Relaxed structures from a DFT study of the reaction Si-O + H2O → Si-OH + H-O of one molecule with one Si-O bond in amorphous SiO2 of low density

They can include metastable forms, forms that only their symmetry keeps from distorting, and reference structures, such as a clean host or a free molecule. Many lattices were held, and may come from another functional. Learned potentials proposed many of the starting structures, and made any amorphous part.

A cell of the film with the gas or its products, at a minimum along the reaction's path (2 H, 73 O and 36 Si atoms), relaxed in r2SCAN+rVV10:
111
Lattice="12.6219 -0.3229 -0.1743 -0.3247 11.9577 0.0603 -0.176 0.0617 12.094" pbc="T T T"
O 7.218 4.443 -0.048
O 9.429 7.771 0.076
Si 10.401 6.458 0.231
O 2.925 3.061 0.389
O 4.307 0.287 0.844
O 9.643 5.157 0.821
Si 9.004 9.191 0.757
O 4.829 4.755 1.043
O 8.829 0.642 1.104
O 11.656 6.888 1.139
Si 8.22 4.548 1.232
Si 1.382 10.988 1.239
O 0.002 10.158 1.27
Si 5.995 9.116 1.475
Si 3.592 3.864 1.621
O 7.604 9.062 1.568
O 8.399 3.091 1.924
O 10.083 9.601 1.871
O 2.687 10.231 1.9
O 1.459 0.35 2.121
O 7.617 5.67 2.235
O 5.309 7.857 2.211
O 5.382 10.45 2.179
Si 3.965 11.229 2.193
O 2.536 4.861 2.29
Si 8.921 1.623 2.396
Si 11.586 9.733 2.365
Si 12.347 7.017 2.584
O 4.109 2.796 2.718
O 1.326 7.129 2.658
O 10.44 1.741 2.951
O 12.042 8.46 3.222
O 11.719 11.015 3.326
Si 2.263 6.015 3.376
O 4.054 -0.002 3.543
Si 0.761 0.276 3.596
O 8.063 0.991 3.617
O 6.141 4.111 3.582
O 11.688 5.96 3.593
Si 7.103 5.377 3.728
Si 5.025 7.503 3.775
O 3.641 6.678 3.894
Si 5.045 3.051 4.01
O 0.279 1.719 4.081
Si 11.437 2.014 4.196
O 6.271 6.624 4.327
O 11.72 3.573 4.372
O 5.738 1.687 4.487
O 8.375 4.965 4.629
O 1.394 5.361 4.586
O 4.978 8.856 4.64
Si 12.403 4.987 4.651
O 1.441 11.552 4.729
Si 7.02 0.766 4.831
Si 3.313 -0.055 5.002
O 6.258 11.165 5.009
O 4.168 3.635 5.237
O 10.826 1.46 5.611
Si 5.225 10.089 5.65
O 3.284 1.297 5.88
O 3.774 10.775 5.916
Si 8.382 4.539 6.187
O 12.103 5.452 6.159
O 7.524 1.266 6.289
Si 3.826 2.691 6.512
O 9.657 3.629 6.534
O 7.055 3.724 6.564
Si 10.618 2.385 6.929
O 8.423 5.944 6.987
O 5.816 9.524 7.036
Si 6.763 2.288 7.354
O 5.128 2.449 7.44
O 12.031 3.074 7.36
O 2.695 3.421 7.393
Si 12.222 4.68 7.57
O 6.053 0.376 8.144
O 10.015 1.604 8.215
O 1.065 5.274 8.351
Si 7.727 6.389 8.361
O 7.483 7.995 8.399
O 11.065 5.237 8.524
O 6.271 5.688 8.513
Si 6.103 8.84 8.452
Si 2.451 4.5 8.57
H 6.257 11.613 8.588
H 5.267 0.488 8.699
O 3.646 5.578 8.656
O 7.596 2.44 8.76
O 4.894 7.87 8.931
Si 4.956 6.277 9.251
Si 9.052 2.151 9.419
O 8.679 5.912 9.562
O 6.258 10.024 9.558
Si 10.066 5.105 9.771
O 9.691 3.531 10.033
O 2.357 3.727 9.981
O 8.958 1.013 10.581
O 3.339 1.38 10.573
O 4.085 11.019 10.68
O 5.163 6.055 10.85
O 4.858 3.47 10.911
O 10.812 5.93 10.943
Si 3.321 2.935 10.98
Si 5.587 10.482 10.963
Si 3.457 0.059 11.473
O 6.488 11.703 11.547
Si 8.403 0.029 11.746
Si 5.471 4.734 11.74
O 8.751 10.49 11.783
O 1.641 11.429 11.817
O 5.478 9.23 11.98

A cell of the film with the gas or its products, at a minimum along the reaction's path (2 H, 73 O and 36 Si atoms), relaxed in r2SCAN+rVV10:
111
Lattice="12.6219 -0.3229 -0.1743 -0.3247 11.9577 0.0603 -0.176 0.0617 12.094" pbc="T T T"
O 7.021 4.207 -0.057
Si 8.977 0.337 -0.019
Si 10.294 6.557 0.098
O 2.721 2.99 0.442
O 9.358 5.276 0.396
O 7.464 0.518 0.514
O 3.993 0.182 0.618
Si 9.028 9.356 0.638
O 4.638 4.708 0.988
Si 5.944 9.282 1.036
Si 8.14 4.507 1.082
O 11.381 6.769 1.242
O 7.532 9.177 1.2
O 9.796 0.879 1.286
Si 1.178 10.757 1.284
O -0.127 9.836 1.483
Si 3.422 3.833 1.635
O 5.321 7.938 1.709
O 2.591 10.097 1.812
O 5.291 10.523 1.846
O 8.554 3.147 1.855
O 9.933 9.561 1.957
Si 3.829 11.175 1.991
O 7.594 5.617 2.117
O 1.269 0.114 2.162
O 2.37 4.852 2.29
Si 9.273 1.833 2.5
O 1.159 7.164 2.535
Si 11.41 9.509 2.548
Si 12.176 6.838 2.613
O 4 2.824 2.764
Si 2.243 6.166 3.221
O 10.613 2.303 3.27
Si 5.064 7.634 3.289
O 4.002 -0.051 3.362
O 3.667 6.856 3.44
O 11.702 8.171 3.393
O 11.776 5.59 3.546
O 11.653 10.752 3.539
O 8.325 1.072 3.601
O 6.053 4.175 3.567
Si 7.048 5.423 3.607
Si 0.699 0.011 3.682
Si 5.05 3.015 3.979
O 6.243 6.764 3.991
O 5.031 9.028 4.083
O 0.312 1.463 4.175
O 5.868 1.655 4.263
Si 11.714 2.081 4.415
O 8.284 5.062 4.586
Si 7.159 0.774 4.693
O 1.619 5.72 4.655
O 1.492 11.3 4.709
O -0.136 3.758 4.925
Si 0.064 5.332 4.917
O 6.42 11.159 4.858
Si 3.031 11.759 4.919
O 4.291 3.469 5.34
Si 5.344 10.017 5.308
O 3.932 10.695 5.729
O 3.331 1.132 5.765
O 10.984 1.525 5.763
Si 8.412 4.638 6.136
O 7.544 1.242 6.222
O 12.203 5.572 6.167
Si 3.91 2.431 6.526
O 9.694 3.708 6.454
O 7.103 3.783 6.571
O 5.829 9.115 6.552
O 8.463 6.032 6.946
Si 10.661 2.504 7.003
Si 6.872 2.328 7.247
O 5.267 2.077 7.387
O 2.774 3.057 7.483
O 12.029 3.205 7.507
Si 12.362 4.792 7.571
Si 5.884 8.708 8.104
O 10.011 1.708 8.246
O 1.291 5.237 8.161
Si 7.813 6.52 8.339
O 7.366 8.078 8.347
Si 2.546 4.296 8.508
O 3.898 5.164 8.457
O 11.275 5.443 8.54
O 6.499 5.608 8.611
O 4.819 7.592 8.636
O 7.552 2.261 8.74
O 5.564 10.037 8.951
Si 5.036 6.059 9.133
Si 9.055 2.269 9.439
O 8.9 6.263 9.481
H 6.109 0.705 9.737
Si 10.181 5.302 9.7
O 9.603 3.767 9.824
O 2.266 3.752 10.001
Si 5.019 10.563 10.364
O 5.989 0.097 10.48
O 2.861 1.294 10.539
O 3.411 10.763 10.463
O 9.076 1.296 10.728
O 5.054 5.849 10.747
O 10.935 6.032 10.928
Si 3.08 2.815 11.022
O 4.662 3.232 10.971
Si 2.661 11.861 11.395
O 5.459 9.552 11.547
Si 5.292 4.553 11.705
O 8.903 10.793 11.841
O 1.215 11.262 11.835
H 6.582 0.557 11.932
O 9.336 8.046 11.978

A cell of the film after the reaction (2 H, 73 O and 36 Si atoms), relaxed in r2SCAN+rVV10:
111
Lattice="12.6219 -0.3229 -0.1743 -0.3247 11.9577 0.0603 -0.176 0.0617 12.094" pbc="T T T"
O 7.033 4.222 -0.064
Si 8.975 0.32 -0.015
Si 10.303 6.544 0.103
O 2.736 2.986 0.435
O 9.388 5.254 0.43
O 7.462 0.498 0.519
O 4.005 0.185 0.618
Si 9.025 9.34 0.648
O 4.647 4.711 0.983
Si 5.945 9.288 1.048
Si 8.144 4.502 1.088
O 11.415 6.772 1.22
O 7.532 9.17 1.221
O 9.795 0.871 1.286
Si 1.183 10.766 1.276
O -0.124 9.846 1.469
Si 3.433 3.831 1.629
O 5.313 7.945 1.718
O 2.593 10.105 1.812
O 8.532 3.132 1.858
O 5.293 10.525 1.864
O 9.938 9.546 1.961
Si 3.831 11.182 1.996
O 7.595 5.617 2.117
O 1.271 0.122 2.153
O 2.376 4.841 2.289
Si 9.263 1.823 2.499
O 1.182 7.159 2.535
Si 11.42 9.508 2.539
Si 12.197 6.838 2.601
O 4.012 2.821 2.755
Si 2.253 6.152 3.225
O 10.598 2.302 3.272
Si 5.064 7.634 3.298
O 4 -0.041 3.365
O 11.726 8.172 3.381
O 11.785 5.592 3.533
O 3.682 6.83 3.451
O 11.654 10.754 3.529
O 8.32 1.057 3.601
O 6.045 4.193 3.57
Si 7.05 5.431 3.609
Si 0.697 0.019 3.671
Si 5.052 3.024 3.978
O 6.26 6.781 3.992
O 5.006 9.024 4.098
O 0.305 1.47 4.158
O 5.872 1.666 4.267
Si 11.705 2.079 4.411
O 8.283 5.056 4.588
Si 7.152 0.769 4.693
O 1.619 5.707 4.655
O 1.486 11.312 4.704
O -0.152 3.758 4.924
Si 0.06 5.33 4.912
O 6.405 11.157 4.851
Si 3.023 11.773 4.92
O 4.283 3.479 5.332
Si 5.328 10.022 5.313
O 3.921 10.71 5.735
O 3.316 1.148 5.763
O 10.986 1.513 5.761
Si 8.413 4.629 6.136
O 7.535 1.229 6.225
O 12.196 5.571 6.162
O 9.694 3.696 6.443
Si 3.9 2.447 6.522
O 7.109 3.772 6.579
O 5.818 9.132 6.562
O 8.467 6.02 6.95
Si 10.659 2.493 6.999
Si 6.863 2.317 7.248
O 5.256 2.085 7.38
O 2.77 3.087 7.477
O 12.022 3.2 7.505
Si 12.34 4.791 7.569
Si 5.895 8.726 8.113
O 10.004 1.698 8.241
O 1.261 5.245 8.181
Si 7.797 6.513 8.331
O 7.371 8.076 8.336
Si 2.528 4.315 8.513
O 3.862 5.212 8.469
O 11.231 5.433 8.521
O 6.466 5.62 8.576
O 7.539 2.228 8.744
O 4.819 7.628 8.659
O 5.612 10.06 8.968
Si 5.02 6.086 9.134
Si 9.047 2.249 9.438
O 8.858 6.235 9.493
H 6.272 0.67 9.74
Si 10.153 5.288 9.696
O 9.587 3.748 9.828
O 2.265 3.75 10
Si 5.038 10.578 10.373
O 5.965 0.13 10.483
O 2.879 1.295 10.533
O 3.427 10.759 10.468
O 9.067 1.271 10.723
O 5.067 5.865 10.746
O 10.916 6.023 10.914
Si 3.093 2.817 11.013
O 4.671 3.249 10.957
Si 2.677 11.865 11.391
O 5.473 9.567 11.56
Si 5.302 4.565 11.699
O 8.901 10.775 11.848
O 1.227 11.269 11.828
H 6.578 0.551 11.938
O 9.327 8.025 11.992

A cell of the film after the gas was taken out (72 O and 36 Si atoms), relaxed in r2SCAN+rVV10:
108
Lattice="12.6219 -0.3229 -0.1743 -0.3247 11.9577 0.0603 -0.176 0.0617 12.094" pbc="T T T"
O 7.207 4.407 -0.054
O 9.43 7.764 0.059
Si 10.397 6.447 0.226
O 2.907 3.063 0.471
Si 8.984 9.189 0.723
O 4.25 0.313 0.844
O 9.629 5.147 0.81
O 8.83 0.624 1.101
O 4.841 4.739 1.088
O 11.642 6.883 1.143
Si 8.213 4.524 1.22
Si 1.367 10.957 1.246
O -0.007 10.116 1.302
Si 5.974 9.147 1.408
O 7.581 9.051 1.525
Si 3.571 3.9 1.677
O 10.052 9.627 1.839
O 8.394 3.075 1.927
O 2.683 10.221 1.907
O 1.436 0.325 2.119
O 5.278 7.882 2.139
O 5.377 10.477 2.14
O 7.601 5.645 2.218
Si 3.951 11.239 2.177
O 2.502 4.941 2.251
Si 8.931 1.608 2.386
Si 11.543 9.731 2.37
Si 12.309 7.031 2.596
O 1.297 7.199 2.693
O 4.032 2.882 2.846
O 10.456 1.743 2.925
O 11.941 8.452 3.248
O 11.691 11.013 3.33
Si 2.245 6.069 3.366
O 4.046 0.001 3.537
Si 0.747 0.254 3.595
O 8.095 0.982 3.63
O 6.129 4.133 3.648
O 11.673 5.943 3.585
Si 7.097 5.398 3.718
Si 5.02 7.53 3.707
O 3.644 6.698 3.867
O 0.281 1.699 4.093
Si 5.043 3.069 4.09
Si 11.442 2.01 4.179
O 6.277 6.67 4.27
O 11.743 3.564 4.364
O 5.764 1.685 4.466
O 8.377 5.005 4.625
O 1.4 5.385 4.578
O 4.967 8.882 4.566
O 1.43 11.519 4.719
Si 7.029 0.748 4.819
Si -0.213 5.309 4.816
O 6.26 11.156 4.996
Si 2.976 11.873 5.05
O 4.265 3.587 5.412
O 10.796 1.475 5.585
Si 5.221 10.071 5.618
O 3.267 1.258 5.886
O 3.776 10.757 5.903
O 12.097 5.448 6.149
Si 8.409 4.601 6.184
O 7.521 1.221 6.305
O 9.649 3.649 6.547
Si 3.905 2.554 6.614
O 7.07 3.778 6.578
Si 10.624 2.395 6.91
O 8.435 6.001 6.98
O 5.801 9.476 6.988
Si 6.85 2.339 7.3
O 12.05 3.061 7.32
O 5.249 2.134 7.445
Si 12.273 4.66 7.546
O 2.854 3.276 7.588
O 10.037 1.607 8.197
O 1.149 5.222 8.246
Si 7.761 6.455 8.37
O 7.496 8.052 8.414
Si 6.1 8.89 8.448
O 11.153 5.212 8.548
Si 2.517 4.476 8.619
O 6.327 5.716 8.556
O 7.586 2.301 8.745
O 3.706 5.563 8.66
O 4.923 7.881 8.953
Si 4.992 6.293 9.277
Si 9.069 2.122 9.408
O 8.755 5.973 9.531
O 6.209 10.111 9.493
Si 10.102 5.108 9.755
O 9.653 3.545 9.976
O 2.327 3.839 10.088
O 9.011 1.022 10.595
O 3.193 1.419 10.611
O 4.05 11.084 10.67
O 5.164 6.04 10.877
Si 5.564 10.567 10.896
Si 3.263 2.958 11.046
O 4.816 3.452 10.955
O 10.834 5.9 10.957
Si 3.399 0.08 11.467
O 6.484 11.761 11.517
Si 8.399 0.031 11.729
O 8.726 10.484 11.747
Si 5.455 4.713 11.766
O 1.606 11.39 11.821
O 5.473 9.3 11.917

A cell of the film with the gas or its products, at a minimum along the reaction's path (2 H, 73 O and 36 Si atoms), relaxed in r2SCAN+rVV10:
111
Lattice="12.0063 -0.0987 -0.417 -0.0958 12.1549 0.129 -0.4126 0.1279 12.502" pbc="T T T"
O 10.186 1.174 -0.181
O 7.947 2.539 -0.075
Si 7.597 4.093 -0.024
O 1.804 4.394 0.015
Si 10.8 10.112 0.178
O 11.797 11.391 0.321
O 7.854 12.062 0.289
O 8.917 4.965 0.387
O 1.716 7.07 0.396
O 11.69 8.774 0.377
Si 0.529 3.494 0.492
O 0.734 1.89 0.618
O 7.136 9.545 0.678
Si 7.043 7.934 0.768
Si 1.282 8.579 0.798
O 6.473 4.301 1.127
Si 8.043 10.763 1.25
O 9.6 10.273 1.252
O 8.44 7.373 1.386
Si 9.071 5.917 1.704
O 5.811 7.524 1.743
O 0.068 4.097 1.903
O 10.61 6.083 2.131
O 1.811 8.746 2.319
Si 6.73 4.461 2.716
O 7.603 11.112 2.78
O 8.191 5.193 2.877
Si -0.094 5.298 2.954
O 1.193 6.265 3.056
Si 5.26 6.993 3.178
O 5.563 5.401 3.307
O 3.678 7.19 3.286
O 6.769 2.998 3.393
Si 2.122 7.559 3.387
O 11.673 4.469 3.949
O 8.545 1.035 3.991
Si 8.281 11.559 4.195
O 9.606 10.598 4.3
O 6.003 7.795 4.392
O 8.63 8.103 4.492
Si 7.563 2.214 4.564
O 11.277 8.498 4.662
O 1.795 8.061 4.89
Si 9.817 9.123 4.948
Si 7.321 7.499 5.277
O 8.37 3.335 5.385
Si 11.381 4.967 5.448
H 11.115 0.093 5.493
O 6.481 1.52 5.549
O 7.354 5.888 5.47
O 9.858 5.448 5.593
O 7.406 11.288 5.558
Si 0.522 7.919 5.879
Si 8.439 4.813 6.002
O 10.51 0.097 6.246
O 0.288 6.352 6.199
Si 6.51 0.095 6.314
O 4.952 11.564 6.33
O 11.622 3.704 6.401
O 9.747 9.292 6.572
H 10.28 11.318 6.6
O 7.386 8.191 6.765
O 2.7 0.262 7.133
O 3.054 9.796 7.09
O 0.794 8.635 7.309
Si 3.73 11.238 7.315
O 8.234 4.687 7.609
Si 8.806 8.42 7.563
O 6.926 0.385 7.872
O 9.456 6.968 7.887
O 1.396 2.441 8.106
Si 2.143 8.95 8.142
Si -0.072 3.127 8.232
O 10.841 1.916 8.262
Si 1.901 0.933 8.383
O 2.894 7.581 8.594
Si 8.646 5.811 8.696
O 4.342 11.158 8.811
O 0.487 12.19 8.823
Si 11.188 0.469 8.917
O 8.754 9.158 8.967
O 9.88 11.553 8.974
O -0.09 4.278 9.358
O 7.424 6.56 9.428
Si 6.988 0.318 9.504
O 1.873 9.772 9.54
O 2.96 0.986 9.621
O 9.545 5.098 9.809
Si 8.971 10.493 9.813
O 4.904 6.458 9.885
Si 3.473 7.143 10.048
O 7.45 11.005 10.023
Si 4.043 12.089 10.104
O 5.565 0.639 10.238
Si 11.052 4.741 10.182
O 8.035 1.298 10.286
O 11.56 0.74 10.469
Si 6.337 6.322 10.593
O 2.489 6.094 10.769
O 3.577 8.463 11
Si 2.615 9.77 11.013
O 6.56 4.8 11.112
O -0.149 6.152 11.096
O 9.701 10.192 11.211
O 3.504 11.103 11.262
O 10.993 3.699 11.417
Si 1.293 5.998 11.829
O 6.445 7.396 11.802
Si 8.218 1.315 11.917
Si 11.3 0.839 12.046
O 1.553 9.702 12.222

A cell of the film with the gas or its products, at a minimum along the reaction's path (2 H, 73 O and 36 Si atoms), relaxed in r2SCAN+rVV10:
111
Lattice="12.0063 -0.0987 -0.417 -0.0958 12.1549 0.129 -0.4126 0.1279 12.502" pbc="T T T"
O 10.158 1.172 -0.173
O 7.9 2.517 -0.008
Si 7.566 4.077 0.016
O 1.805 4.348 0.051
Si 10.771 10.112 0.168
O 11.787 11.38 0.214
O 11.65 8.765 0.333
O 8.899 4.934 0.421
O 1.601 7.009 0.361
O 7.845 12.046 0.356
Si 0.528 3.468 0.546
O 0.716 1.859 0.565
O 7.196 9.522 0.747
Si 7.092 7.911 0.817
Si 1.234 8.531 0.767
O 6.432 4.323 1.151
O 9.646 10.304 1.319
Si 8.078 10.756 1.318
O 8.477 7.334 1.455
Si 9.082 5.86 1.749
O 5.833 7.518 1.761
O 0.147 3.99 2.012
O 10.628 5.973 2.177
O 1.76 8.693 2.288
Si 6.689 4.468 2.741
O 8.179 5.142 2.908
O 7.653 11.099 2.856
Si -0.053 5.227 3.017
O 1.215 6.22 3.091
Si 5.26 7.029 3.202
O 3.677 7.23 3.292
O 6.683 2.997 3.406
O 5.555 5.436 3.351
Si 2.108 7.549 3.387
O 8.513 1.087 4.045
O 11.73 4.419 4.031
Si 8.282 11.613 4.265
O 5.999 7.867 4.395
H 11.778 1.712 4.548
O 8.618 8.281 4.542
O 9.671 10.766 4.473
Si 7.491 2.251 4.589
O 11.27 8.605 4.728
H 11.315 0.268 4.818
O 1.766 8.087 4.872
Si 9.831 9.249 5.069
O 11.779 1.016 5.219
Si 7.32 7.598 5.289
O 8.296 3.394 5.372
O 7.362 5.983 5.441
Si 11.364 5.008 5.486
O 9.835 5.484 5.527
O 6.426 1.542 5.58
O 7.405 11.335 5.62
Si 0.514 7.972 5.889
Si 8.413 4.878 5.968
O 0.253 6.407 6.194
O 4.944 11.538 6.348
Si 6.472 0.121 6.354
O 11.548 3.818 6.529
O 9.738 9.328 6.685
O 7.363 8.221 6.805
O 3.192 9.625 7.141
O 2.526 12.196 7.232
O 0.834 8.641 7.328
Si 3.745 11.125 7.33
O 8.216 4.73 7.572
Si 8.778 8.426 7.617
O 6.876 0.435 7.906
O 9.468 6.981 7.892
O 10.731 1.718 8.023
O 1.312 2.27 7.956
Si -0.139 2.956 8.175
Si 2.185 8.871 8.177
Si 1.796 0.769 8.294
Si 8.693 5.795 8.689
O 2.846 7.475 8.682
O 4.358 11.134 8.829
O 0.374 12.048 8.793
Si 11.092 0.378 8.872
O 8.644 9.101 9.05
O 9.769 11.489 8.98
Si 6.904 0.338 9.537
O 2.842 0.888 9.55
O -0.085 3.865 9.507
O 7.511 6.521 9.497
O 1.914 9.743 9.542
O 9.631 5.017 9.718
Si 8.849 10.465 9.847
O 4.983 6.5 9.884
O 7.336 11.007 10.038
Si 3.527 7.11 10.111
Si 3.977 12.078 10.09
O 5.47 0.687 10.241
Si 11.1 4.612 10.177
O 7.966 1.287 10.338
O 11.449 0.806 10.391
Si 6.391 6.314 10.63
O -0.008 6.024 10.9
O 2.648 6.026 10.91
O 3.61 8.455 11.028
Si 2.627 9.746 11.027
O 6.553 4.781 11.141
O 9.568 10.196 11.257
O 3.48 11.1 11.278
O 10.934 3.783 11.558
Si 1.331 5.926 11.813
O 6.509 7.38 11.846
Si 11.259 0.841 11.984
Si 8.178 1.302 11.964
O 1.543 9.646 12.212

A cell of the film with the gas or its products, at a minimum along the reaction's path (2 H, 73 O and 36 Si atoms), relaxed in r2SCAN+rVV10:
111
Lattice="12.0063 -0.0987 -0.417 -0.0958 12.1549 0.129 -0.4126 0.1279 12.502" pbc="T T T"
O 7.65 2.523 -0.068
Si 7.318 4.087 -0.059
Si 10.616 10.086 0.084
O 0.546 1.909 0.165
O 7.832 12.047 0.197
Si 0.435 3.533 0.319
O 8.674 4.94 0.29
O 1.616 7.118 0.274
O 11.652 8.879 0.358
Si 1.227 8.615 0.764
O 7.177 9.534 0.847
Si 6.984 7.928 0.867
O 6.209 4.318 1.102
O 9.647 10.431 1.343
Si 8.063 10.831 1.259
O 8.286 7.233 1.567
Si 8.926 5.744 1.686
O 5.649 7.55 1.726
O 0.088 3.96 1.838
O 10.49 5.854 2.053
O 1.734 8.672 2.301
Si 11.847 5.058 2.484
Si 6.531 4.382 2.682
O 8.091 4.885 2.803
O 7.633 11.314 2.752
O 1.091 6.187 2.995
Si 5.163 7.004 3.177
O 6.375 2.915 3.335
O 5.506 5.426 3.351
O 3.578 7.168 3.384
Si 1.996 7.491 3.385
O 11.615 4.372 3.931
O 8.322 1.248 4.125
Si 8.191 11.776 4.194
O 6.02 7.8 4.308
O 8.594 8.569 4.445
O 9.614 11.051 4.504
Si 7.135 2.267 4.603
O 11.236 9.03 4.818
O 1.573 7.994 4.868
Si 7.399 7.673 5.123
Si 9.737 9.539 5.092
O 7.9 6.137 5.194
Si 11.414 4.924 5.436
O 11.571 6.519 5.429
O 7.255 11.3 5.445
O 6.111 1.425 5.53
O 7.701 3.483 5.459
Si 0.28 8.054 5.842
O 9.946 4.594 5.996
Si 8.349 4.823 6.021
O 4.839 11.304 6.282
Si 6.218 12.137 6.368
O 7.2 8.232 6.642
O 9.475 9.55 6.71
O 0.517 4.333 6.81
O 2.598 9.953 7.01
H 10.742 11.676 7.083
O 2.94 0.479 7.209
Si 3.59 11.187 7.282
O 0.641 8.421 7.382
O 7.841 4.99 7.551
Si 8.508 8.544 7.556
O 6.851 0.239 7.766
O 9.305 7.152 7.818
O 11.342 11.561 7.831
O -0.265 2.066 7.964
Si 0.693 3.382 8.088
O 2.242 2.859 8.221
Si 1.951 8.97 8.151
Si 2.692 1.341 8.574
Si 8.627 5.909 8.62
O 2.898 7.708 8.558
H 11.067 10.138 8.706
O 4.19 10.834 8.74
Si -0.113 0.807 8.984
O 8.079 9.149 8.984
O 9.791 5.016 9.246
Si 7.304 0.136 9.328
O 1.453 0.648 9.373
O 4.02 1.143 9.505
O 0.242 4.103 9.45
O 10.664 9.675 9.466
O 1.669 9.764 9.564
O 8.621 11.515 9.562
O 7.644 6.514 9.728
O 5.013 6.729 9.78
Si 9.145 10.012 9.863
O 11.117 0.944 9.952
Si 11.183 4.784 9.966
Si 3.523 7.281 9.999
Si 4.404 11.776 10.035
O 7.614 1.472 10.199
O 5.978 11.648 10.321
Si 6.331 6.394 10.644
O 2.617 6.165 10.749
O -0.047 6.243 10.796
O 3.529 8.585 10.968
Si 2.509 9.849 10.986
O 6.267 4.833 11.102
O 3.419 11.185 11.167
O 10.87 3.967 11.331
O 9.116 9.749 11.455
Si 11.023 0.94 11.572
Si 1.31 6.065 11.687
Si 7.981 1.382 11.796
O 6.414 7.432 11.884
O 9.573 1.5 12.007
O 11.05 11.553 12.194
O 1.544 9.791 12.272
O 1.311 4.578 12.38

A cell of the film after the reaction (2 H, 73 O and 36 Si atoms), relaxed in r2SCAN+rVV10:
111
Lattice="12.0063 -0.0987 -0.417 -0.0958 12.1549 0.129 -0.4126 0.1279 12.502" pbc="T T T"
O 10.079 1.344 -0.309
O 7.711 2.471 -0.068
Si 7.443 4.044 -0.035
O 1.894 4.377 -0.019
Si 10.745 10.094 0.058
O 0.65 1.879 0.189
O 7.883 12.009 0.213
O 8.815 4.864 0.335
Si 0.569 3.498 0.369
O 1.7 7.03 0.399
O 11.758 8.877 0.38
Si 1.316 8.55 0.817
Si 7.137 7.882 0.867
O 7.334 9.486 0.864
O 6.335 4.325 1.114
O 9.774 10.466 1.313
Si 8.175 10.81 1.282
O 8.413 7.174 1.6
Si 9.06 5.687 1.722
O 5.772 7.513 1.683
O 0.2 3.911 1.883
O 10.622 5.814 2.09
O 1.815 8.656 2.353
Si 6.641 4.378 2.697
O 8.213 4.843 2.845
O 7.733 11.268 2.783
Si -0.017 5.125 2.928
O 1.242 6.145 3.011
Si 5.298 7.017 3.159
O 6.443 2.904 3.322
O 5.632 5.44 3.362
O 3.716 7.188 3.385
Si 2.124 7.461 3.409
O 11.782 4.361 3.968
O 8.367 1.222 4.162
O 6.176 7.853 4.249
Si 8.251 11.745 4.241
O 8.791 8.494 4.499
O 9.677 11.031 4.539
Si 7.152 2.231 4.602
O 1.694 7.931 4.899
O 11.428 9.138 4.858
Si 7.516 7.662 5.121
Si 9.891 9.537 5.129
O 7.849 6.087 5.243
O 11.508 6.613 5.299
Si 11.419 5.013 5.399
O 6.092 1.371 5.47
O 7.679 3.426 5.514
O 7.328 11.3 5.517
O 9.944 4.589 5.828
Si 0.38 8.055 5.834
Si 8.364 4.771 6.021
O 4.895 11.243 6.303
Si 6.235 12.132 6.394
O 7.331 8.235 6.637
O 9.654 9.486 6.755
O 0.451 4.588 6.932
H 9.461 0.9 6.976
O 2.957 9.561 7.111
O 2.578 12.2 7.138
Si 3.657 10.994 7.287
O 0.771 8.292 7.396
Si 8.671 8.444 7.534
O 11.182 2.397 7.606
O 8.008 4.868 7.601
O 9.759 0.332 7.7
O 1.789 2.492 7.735
O 9.445 7.032 7.718
O 6.79 0.352 7.792
Si 0.503 3.428 8.034
Si 1.974 0.943 8.164
Si 2.097 8.725 8.215
H 10.397 10.492 8.331
Si 11.097 0.963 8.396
O 0.508 0.312 8.484
Si 8.84 5.812 8.612
O 2.923 7.421 8.721
O 4.265 10.992 8.786
O 8.304 8.936 9
O 10.095 5.009 9.189
O 10.336 10.576 9.298
Si 6.99 0.307 9.416
O 2.978 0.944 9.443
O 0.538 4.031 9.532
O 1.814 9.626 9.566
O 7.88 6.396 9.754
O 5.217 6.696 9.791
Si 8.899 10.116 9.914
O 7.623 11.093 9.948
O 11.039 1.161 9.993
Si 11.448 4.758 9.985
Si 4.008 12.023 10.011
Si 3.718 7.172 10.117
O 5.549 0.507 10.162
O 7.902 1.398 10.213
Si 6.543 6.343 10.645
O 0.257 6.201 10.804
O 2.934 6.091 11.034
O 3.725 8.555 10.973
Si 2.625 9.747 11.004
O 6.424 4.793 11.115
O 3.4 11.151 11.217
O 11.045 3.994 11.359
O 9.287 9.709 11.422
Si 11.085 0.966 11.597
Si 8.097 1.339 11.845
Si 1.528 5.994 11.814
O 6.629 7.399 11.872
O 11.166 11.551 12.112
O 1.65 9.647 12.274
